Relaxed point defects in InLuCu2O4 (Pnnm)

Each is one defect in a periodic cell, named by the atoms that it adds and removes. Nearby atoms may have rearranged, and its site needn't be the most stable one. Unless it was free, the lattice is the bulk crystal's, which may come from another functional.

One interstitial O atom (Cu8In4Lu4O17, net moment 2 μB), relaxed in r2SCAN with the lattice free:
33
Lattice="11.4251 5.8452 -0.0005 -11.4326 0.0143 3.386 22.8649 -0.0286 -0.001" pbc="T T T"
In 0.046 0.016 0.002
O 16.075 1.988 0.014
Cu 25.675 1.995 0.05
Cu 8.561 3.891 0.013
O 23.85 1.946 0.086
O 29.586 3.877 0.06
O 10.39 3.984 0.135
O -1.06 0.813 1.69
O 18.14 0.903 1.689
Cu -2.886 0.97 1.69
O 6.728 0.978 1.69
Cu 8.556 0.978 1.69
O 10.379 0.974 1.69
In 5.648 2.922 1.69
Lu 11.56 2.929 1.69
In 17.252 2.902 1.689
O 20.148 2.902 1.689
Lu 22.498 2.912 1.689
Cu 14.328 4.83 1.689
O 16.132 4.785 1.689
O 23.81 4.829 1.689
Cu 25.629 4.78 1.689
O 4.582 4.852 1.69
O 12.536 4.926 1.69
O 10.39 3.984 3.245
O 0.985 1.975 3.293
Cu 2.811 2.023 3.329
O 6.721 3.905 3.318
Lu -5.82 0.011 3.381
In 0.046 0.016 3.379
Lu 5.613 -0.003 3.384
O -6.79 2.017 3.365
Cu 8.561 3.892 3.366
